Relaxed structures: Pd(111) on HfO2(101) (tetragonal zirconia structure)

The metal film is strained to fit the substrate, and the learned potential PET-MAD placed it. DFT then relaxed the substrate's upper half and the film's two nearest planes, with the rest of the film rigid.

The substrate's slab alone (12 Hf and 24 O atoms), relaxed in r2SCAN+rVV10:
36
Lattice="0 -7.1372 0 6.2853 -3.5686 0 0 0 27.456" pbc="T T F"
O 5.249 -9.108 5.5
O 5.249 -5.54 5.5
O 1.784 -7.182 5.749
O 1.784 -3.613 5.749
Hf 4.037 -7.074 6.448
Hf 0.816 -5.418 6.359
Hf 4.037 -3.506 6.448
Hf 0.816 -1.849 6.359
O 3.204 -8.916 7.045
O 3.204 -5.347 7.045
O 5.906 -7.262 7.266
O 5.906 -3.693 7.266
O 1.049 -5.47 8.417
O 1.049 -1.901 8.417
O 3.783 -7.137 8.719
O 3.783 -3.569 8.719
Hf 6.078 -7.137 9.303
Hf 2.936 -5.353 9.303
Hf 6.078 -3.569 9.303
Hf 2.936 -1.784 9.303
O 5.194 -8.926 9.901
O 5.194 -5.357 9.901
O 1.674 -7.254 10.186
O 1.674 -3.685 10.186
O 3.089 -5.475 11.343
O 3.089 -1.906 11.343
O 5.811 -7.138 11.559
O 5.811 -3.57 11.559
Hf 4.963 -8.871 12.152
Hf 1.898 -7.2 12.246
Hf 4.963 -5.303 12.152
Hf 1.898 -3.631 12.246
O 0.933 -5.398 12.861
O 0.933 -1.83 12.861
O 3.761 -7.31 13.096
O 3.761 -3.742 13.096

The strained film alone (28 Pd atoms), relaxed in r2SCAN+rVV10:
28
Lattice="0 -7.1372 0 6.2853 -3.5686 0 0 0 27.456" pbc="T T F"
Pd 5.718 -10.332 15.032
Pd 4.82 -7.783 15.032
Pd 2.126 -7.273 15.032
Pd 3.922 -5.234 15.032
Pd 1.228 -4.724 15.032
Pd 3.024 -2.685 15.032
Pd 0.331 -2.175 15.032
Pd 4.512 -9.322 17.329
Pd 3.614 -6.773 17.329
Pd 0.921 -6.264 17.329
Pd 5.41 -4.734 17.329
Pd 2.716 -4.224 17.329
Pd 0.023 -3.714 17.329
Pd 1.819 -1.675 17.329
Pd 6.003 -8.82 19.596
Pd 3.309 -8.31 19.596
Pd 5.105 -6.271 19.596
Pd 2.412 -5.761 19.596
Pd 4.207 -3.722 19.596
Pd 1.514 -3.212 19.596
Pd 0.616 -0.663 19.596
Pd 5.704 -10.35 21.843
Pd 4.806 -7.8 21.843
Pd 2.112 -7.291 21.843
Pd 3.908 -5.251 21.843
Pd 1.214 -4.742 21.843
Pd 3.01 -2.703 21.843
Pd 0.316 -2.193 21.843
